Relaxed structures: RuPt8

Films of RuPt8 with (110) faces were cut to different thicknesses. Each has the bulk's composition, and bare surfaces. Indices refer to the conventional cell of the ordered crystal (I4/mmm). On the cubic axes of the simpler crystal in which Ru and Pt aren't told apart, (110) is of the type {100}. The in-plane lattice was held at the bulk's, and all atoms relaxed.

The (110) surface of RuPt8 (I4/mmm), 5.9 Å film, relaxed in r2SCAN:
9
Lattice="6.2122 -0.0009 0 -1.2276 3.7084 0 0 0 16.8751" pbc="T T F"
Pt 0 0 6.54
Pt 3.76 1.245 6.568
Pt 1.225 2.463 6.568
Pt 1.846 0.611 8.438
Ru -0.614 1.854 8.438
Pt 3.139 3.097 8.438
Pt 0 0 10.335
Pt 3.76 1.245 10.307
Pt 1.225 2.463 10.307

The (110) surface of RuPt8 (I4/mmm), 5.9 Å film, relaxed in PBEsol:
9
Lattice="6.1765 -0.0022 0 -1.2213 3.6894 0 0 0 16.8751" pbc="T T F"
Pt 0 0 6.553
Pt 3.735 1.236 6.576
Pt 1.221 2.451 6.576
Pt 1.835 0.607 8.438
Ru -0.611 1.845 8.438
Pt 3.12 3.08 8.438
Pt 0 0 10.322
Pt 3.735 1.236 10.299
Pt 1.221 2.451 10.299

The (110) surface of RuPt8 (I4/mmm), 11.7 Å film, relaxed in r2SCAN:
18
Lattice="6.2122 -0.0009 0 -1.2276 3.7084 0 0 0 22.7403" pbc="T T F"
Pt 0 0 6.521
Pt 3.747 1.24 6.542
Pt 1.237 2.467 6.542
Pt 1.844 0.61 8.436
Ru -0.614 1.854 8.356
Pt 3.14 3.097 8.436
Pt 0 0 10.342
Pt 3.763 1.246 10.371
Pt 1.222 2.462 10.371
Pt 1.836 0.608 12.369
Pt -0.614 1.854 12.398
Pt 3.149 3.1 12.369
Pt 3.754 1.243 14.304
Pt 1.23 2.465 14.304
Ru 0 0 14.384
Pt 1.851 0.613 16.198
Pt -0.614 1.854 16.219
Pt 3.133 3.095 16.198

The (110) surface of RuPt8 (I4/mmm), 11.7 Å film, relaxed in PBEsol:
18
Lattice="6.1765 -0.0022 0 -1.2213 3.6894 0 0 0 22.7403" pbc="T T F"
Pt 0 0 6.554
Pt 3.722 1.232 6.568
Pt 1.234 2.455 6.568
Ru -0.611 1.845 8.383
Pt 1.831 0.606 8.451
Pt 3.124 3.081 8.451
Pt 0 0 10.353
Pt 3.737 1.237 10.377
Pt 1.218 2.45 10.377
Pt 1.829 0.605 12.363
Pt -0.611 1.845 12.387
Pt 3.126 3.082 12.363
Pt 3.735 1.236 14.289
Pt 1.221 2.451 14.289
Ru 0 0 14.357
Pt 1.844 0.611 16.172
Pt -0.611 1.845 16.186
Pt 3.111 3.077 16.172

The (110) surface of RuPt8 (I4/mmm), 17.6 Å film, relaxed in r2SCAN:
27
Lattice="6.2122 -0.0009 0 -1.2276 3.7084 0 0 0 28.6054" pbc="T T F"
Pt 0 0 6.507
Pt 3.744 1.24 6.532
Pt 1.24 2.468 6.532
Ru -0.614 1.854 8.346
Pt 1.839 0.609 8.423
Pt 3.146 3.099 8.423
Pt 0 0 10.331
Pt 3.758 1.244 10.355
Pt 1.227 2.463 10.355
Pt 1.845 0.611 12.353
Pt -0.614 1.854 12.376
Pt 3.14 3.097 12.353
Ru 0 0 14.303
Pt 3.758 1.244 14.303
Pt 1.226 2.463 14.303
Pt -0.614 1.854 16.229
Pt 1.845 0.611 16.252
Pt 3.14 3.097 16.252
Pt 0 0 18.274
Pt 3.758 1.244 18.251
Pt 1.227 2.463 18.251
Pt 1.839 0.609 20.182
Pt 3.146 3.099 20.182
Ru -0.614 1.854 20.259
Pt 0 0 22.098
Pt 3.744 1.24 22.073
Pt 1.24 2.468 22.073

The (110) surface of RuPt8 (I4/mmm), 17.6 Å film, relaxed in PBEsol:
27
Lattice="6.1765 -0.0022 0 -1.2213 3.6894 0 0 0 28.6054" pbc="T T F"
Pt 0 0 6.558
Pt 3.721 1.232 6.575
Pt 1.235 2.456 6.575
Ru -0.611 1.845 8.391
Pt 1.828 0.605 8.455
Pt 3.127 3.082 8.455
Pt 0 0 10.357
Pt 3.733 1.236 10.378
Pt 1.222 2.451 10.378
Pt 1.836 0.608 12.364
Pt -0.611 1.845 12.383
Pt 3.119 3.079 12.364
Ru 0 0 14.303
Pt 3.738 1.237 14.303
Pt 1.217 2.45 14.303
Pt 1.836 0.608 16.241
Pt -0.611 1.845 16.223
Pt 3.119 3.079 16.241
Pt 0 0 18.248
Pt 3.733 1.236 18.227
Pt 1.222 2.451 18.227
Pt 1.828 0.605 20.15
Ru -0.611 1.845 20.215
Pt 3.127 3.082 20.15
Pt 0 0 22.047
Pt 3.721 1.232 22.03
Pt 1.235 2.456 22.03
